Relaxed surfaces of SnGe25Si14 (P-4)

Miller indices refer to the conventional cell with roughly a = 12.5 Å, c = 5.6 Å. A slab's termination, or an adsorbate's site, needn't be the most stable one. Unless it was free, the lattice is the bulk crystal's, which may come from another functional.

A (120) slab (100 Ge, 56 Si and 4 Sn atoms), relaxed in r2SCAN:
160
Lattice="11.2102 0 0 0 28.0146 0 0 0 25.612" pbc="T T F"
Ge 4.718 13.265 6.715
Ge 0.775 9.096 6.835
Si 2.771 11.216 7.054
Ge 5.247 18.66 7.079
Ge 0.475 26.055 7.084
Si 2.211 5.364 7.425
Si 3.677 22.812 7.376
Ge 0.386 3.848 7.963
Si 3.451 17.294 8.024
Si 2.223 27.482 8.012
Ge 7.56 23.653 8.064
Ge 1.283 18.333 8.237
Ge 7.462 6.597 8.348
Ge 4.087 20.613 8.284
Ge 1.645 24.048 8.33
Ge 4.369 26.499 8.388
Ge 6.308 13.002 8.621
Ge 4.271 15.064 8.642
Ge 1.322 1.613 8.714
Ge 1.309 7.275 8.709
Ge 10.371 9.34 8.686
Ge 7.117 17.83 8.729
Ge 9.421 4.689 8.762
Ge 9.798 26.876 8.771
Ge 1.759 12.194 8.947
Ge 9.037 16.106 8.933
Ge 8.966 21.678 8.852
Ge 7.798 0.739 8.969
Ge 3.824 4.594 8.959
Ge 3.776 10.234 8.957
Sn 5.607 22.559 9.551
Sn 0.093 22.444 9.746
Si 0.006 16.9 9.768
Si 8.49 8.239 9.909
Si 8.147 14.053 9.89
Si 2.748 19.439 9.899
Si 8.334 19.584 9.885
Si 8.462 25.157 9.854
Si 5.671 27.961 9.88
Si 8.476 2.835 10.041
Si 5.744 5.682 9.96
Si 2.813 25.393 9.951
Si 2.858 2.782 10.134
Si 0.026 5.729 10.118
Si 0.011 11.085 10.095
Si 5.536 11.296 10.126
Si 2.795 13.944 10.146
Si 5.576 16.565 10.085
Si 11.189 0.209 10.156
Si 2.799 8.447 10.165
Ge 9.649 12.569 11.213
Ge 7.086 9.803 11.288
Ge 1.327 15.482 11.261
Ge 4.128 18.079 11.314
Ge 9.843 18.253 11.279
Ge 1.509 20.923 11.348
Ge 6.978 21.012 11.292
Ge 4.1 23.867 11.295
Ge 7.1 26.566 11.297
Ge 4.296 1.321 11.369
Ge 6.97 4.167 11.405
Ge 4.257 6.995 11.432
Ge 9.797 23.891 11.387
Ge 1.407 26.715 11.385
Ge 1.466 4.301 11.475
Ge 9.816 1.52 11.564
Ge 9.767 6.996 11.558
Ge 1.384 9.771 11.587
Ge 4.167 12.616 11.606
Ge 6.917 15.316 11.584
Ge 11.11 14.026 12.534
Ge 5.537 19.581 12.633
Si 8.407 16.847 12.674
Si 8.447 22.377 12.709
Si 2.762 22.456 12.736
Ge 5.653 25.111 12.678
Si 2.836 0.017 12.806
Ge 5.623 2.734 12.825
Ge 5.687 8.429 12.801
Si 8.337 11.238 12.791
Si 2.732 16.776 12.821
Ge 0.082 19.585 12.811
Ge 0.018 25.28 12.787
Si 8.441 27.998 12.806
Ge 0.047 2.904 12.934
Si 2.841 5.638 12.903
Si 8.368 5.559 12.876
Si 2.802 11.167 12.938
Ge 11.142 8.434 12.979
Ge 5.505 13.988 13.078
Ge 1.312 12.698 14.028
Ge 9.772 15.398 14.007
Ge 6.989 18.243 14.025
Ge 4.211 26.494 14.048
Ge 4.162 21.018 14.054
Ge 7.071 23.713 14.137
Ge 7.012 1.299 14.227
Ge 4.192 4.124 14.225
Ge 9.862 21.019 14.18
Ge 1.365 23.848 14.207
Ge 9.901 26.693 14.243
Ge 1.495 1.448 14.315
Ge 9.705 4.148 14.317
Ge 1.373 7.003 14.32
Ge 7.114 7.092 14.264
Ge 4.238 9.762 14.333
Ge 9.733 9.936 14.298
Ge 1.481 18.211 14.324
Ge 6.933 12.532 14.351
Ge 4.044 15.445 14.399
Si 8.404 19.568 15.447
Si 11.181 11.449 15.527
Si 8.4 14.07 15.466
Si 11.141 16.719 15.486
Si 5.616 16.93 15.517
Si 5.631 22.286 15.494
Si 8.463 25.233 15.478
Si 5.584 27.805 15.456
Si 2.871 25.179 15.571
Si 0.066 0.053 15.732
Si 8.418 2.622 15.661
Si 2.729 8.431 15.727
Si 8.354 8.576 15.713
Si 2.542 13.962 15.722
Si 2.885 19.776 15.703
Si 0.139 22.333 15.652
Si 2.857 2.858 15.758
Si 5.611 11.115 15.844
Sn 5.698 5.571 15.866
Sn 0.002 5.455 16.061
Ge 2.193 27.276 16.643
Ge 3.432 11.908 16.679
Ge 7.364 15.82 16.665
Ge 9.381 17.781 16.655
Ge 9.429 23.421 16.653
Ge 4.193 1.139 16.841
Ge 3.361 6.337 16.76
Ge 1.512 10.185 16.883
Ge 4.766 18.675 16.926
Ge 6.914 20.739 16.903
Ge 3.816 23.325 16.85
Ge 6.927 26.402 16.898
Ge 9.876 12.951 16.97
Ge 0.703 15.012 16.991
Ge 9.974 1.516 17.224
Ge 7.25 3.967 17.282
Ge 9.692 7.401 17.329
Ge 1.857 21.418 17.264
Ge 6.888 9.681 17.375
Ge 1.954 4.361 17.549
Si 7.828 0.533 17.6
Si 9.056 10.72 17.588
Ge 5.991 24.167 17.649
Si 9.282 5.202 18.236
Si 7.816 22.65 18.187
Ge 6.081 1.96 18.528
Ge 10.853 9.355 18.533
Si 8.376 16.798 18.559
Ge 6.38 18.918 18.777
Ge 10.324 14.75 18.897

A (120) slab (100 Ge, 56 Si and 4 Sn atoms), relaxed in r2SCAN:
160
Lattice="11.2102 0 0 0 28.0146 0 0 0 25.612" pbc="T T F"
Ge 4.763 13.162 6.725
Ge 0.787 9.11 6.813
Si 2.779 11.178 7.072
Si 2.212 5.396 7.373
Si 3.755 22.872 7.466
Ge 5.287 18.599 7.715
Ge 0.449 26.13 7.808
Ge 0.287 3.969 7.896
Si 2.199 27.733 7.973
Si 3.47 17.091 8.07
Ge 7.561 23.61 8.12
Ge 7.511 1.034 8.321
Ge 7.463 6.597 8.306
Ge 9.293 15.808 8.313
Ge 1.366 18.142 8.448
Ge 4.029 20.66 8.406
Ge 1.677 24.009 8.465
Ge 6.381 12.968 8.632
Ge 4.202 26.723 8.631
Ge 1.235 1.766 8.694
Ge 1.316 7.296 8.686
Ge 10.38 9.36 8.668
Ge 4.328 14.932 8.651
Ge 7.375 17.67 8.738
Ge 9.498 27.043 8.728
Ge 9.329 4.68 8.787
Ge 3.808 4.611 8.926
Ge 1.744 12.206 8.931
Ge 8.981 21.652 8.886
Ge 3.805 10.203 8.955
Sn 5.622 22.571 9.659
Si 8.233 14.145 9.815
Si 11.092 16.75 9.822
Sn 0.069 22.435 9.827
Si 5.801 0.062 9.881
Si 8.391 2.725 9.935
Si 5.751 5.663 9.914
Si 8.49 8.245 9.857
Si 8.368 19.555 9.926
Si 8.455 25.161 9.875
Si 0.055 0.098 10.047
Si 5.495 16.688 9.995
Si 2.721 19.427 10.011
Si 2.861 2.797 10.112
Si 0.043 5.714 10.06
Si -0.001 11.106 10.09
Si 5.539 11.292 10.129
Si 2.826 25.39 10.092
Si 2.81 8.428 10.155
Si 2.785 13.928 10.166
Ge 9.633 12.607 11.195
Ge 4.27 1.299 11.346
Ge 6.985 4.135 11.344
Ge 7.086 9.791 11.256
Ge 1.332 15.461 11.318
Ge 9.903 18.25 11.302
Ge 7.004 20.969 11.341
Ge 7.059 26.553 11.287
Ge 9.812 1.47 11.433
Ge 1.458 4.297 11.448
Ge 4.268 6.968 11.401
Ge 4.122 18.09 11.421
Ge 1.514 20.952 11.42
Ge 4.125 23.875 11.417
Ge 9.78 23.915 11.428
Ge 9.767 6.985 11.485
Ge 6.941 15.367 11.478
Ge 1.415 26.728 11.489
Ge 1.413 9.791 11.556
Ge 4.171 12.608 11.623
Ge 11.132 13.955 12.601
Si 8.416 16.863 12.648
Si 8.332 11.25 12.733
Ge 5.543 19.591 12.711
Si 8.446 22.385 12.739
Si 8.451 27.969 12.737
Ge 5.609 2.736 12.768
Ge 0.054 2.828 12.842
Si 8.366 5.546 12.795
Ge 5.681 8.419 12.767
Ge 0.076 19.595 12.845
Si 2.761 22.469 12.817
Ge 5.659 25.187 12.77
Ge 0.004 25.279 12.844
Si 2.846 0.046 12.876
Si 2.841 5.63 12.873
Ge 11.148 8.424 12.901
Si 2.727 16.765 12.879
Si 2.811 11.152 12.964
Ge 5.527 14.059 13.011
Ge 9.776 15.407 13.989
Ge 7.02 1.286 14.123
Ge 1.336 12.647 14.134
Ge 7.018 18.223 14.056
Ge 4.161 21.03 14.127
Ge 4.175 4.099 14.184
Ge 9.73 4.139 14.195
Ge 7.119 7.063 14.192
Ge 9.727 9.925 14.191
Ge 9.873 21.047 14.211
Ge 7.064 23.717 14.164
Ge 4.206 26.545 14.179
Ge 1.454 1.461 14.325
Ge 1.399 7.046 14.271
Ge 4.298 9.765 14.31
Ge 6.937 12.554 14.294
Ge 1.38 23.879 14.268
Ge 9.875 26.715 14.266
Ge 4.028 15.408 14.417
Ge 1.481 18.223 14.357
Si 8.39 14.087 15.446
Si 8.431 2.624 15.52
Si 11.145 16.722 15.483
Si 5.605 16.909 15.522
Si 8.415 19.586 15.457
Si 8.466 25.217 15.5
Si 8.326 8.588 15.601
Si 11.1 11.327 15.617
Si 5.648 22.301 15.552
Si 5.66 27.917 15.565
Si 2.85 2.854 15.737
Si 2.763 8.459 15.686
Si 0.146 22.352 15.698
Si 2.786 25.289 15.677
Si 0.196 27.952 15.731
Sn 5.674 5.579 15.785
Si 5.487 11.264 15.79
Si 2.628 13.87 15.797
Si 2.885 19.769 15.755
Sn 0.017 5.443 15.953
Ge 3.376 6.362 16.726
Ge 7.349 15.808 16.681
Ge 9.41 17.812 16.657
Ge 9.413 23.403 16.686
Ge 3.724 23.334 16.825
Ge 3.893 0.972 16.884
Ge 1.77 10.344 16.874
Ge 4.775 18.655 16.944
Ge 6.921 20.719 16.926
Ge 6.84 26.249 16.918
Ge 9.807 1.291 16.981
Ge 9.933 13.083 16.961
Ge 0.776 15.046 16.98
Ge 7.282 4.006 17.147
Ge 9.634 7.354 17.206
Ge 6.971 9.872 17.164
Ge 3.688 12.206 17.299
Ge 1.857 21.418 17.306
Ge 1.905 26.981 17.291
Ge 1.956 4.404 17.492
Si 9.075 10.924 17.542
Si 7.804 0.282 17.639
Ge 5.892 24.045 17.716
Ge 6.054 1.884 17.804
Ge 10.893 9.416 17.897
Si 9.361 5.143 18.146
Si 7.817 22.618 18.239
Si 8.384 16.836 18.54
Ge 6.392 18.905 18.799
Ge 10.368 14.853 18.887
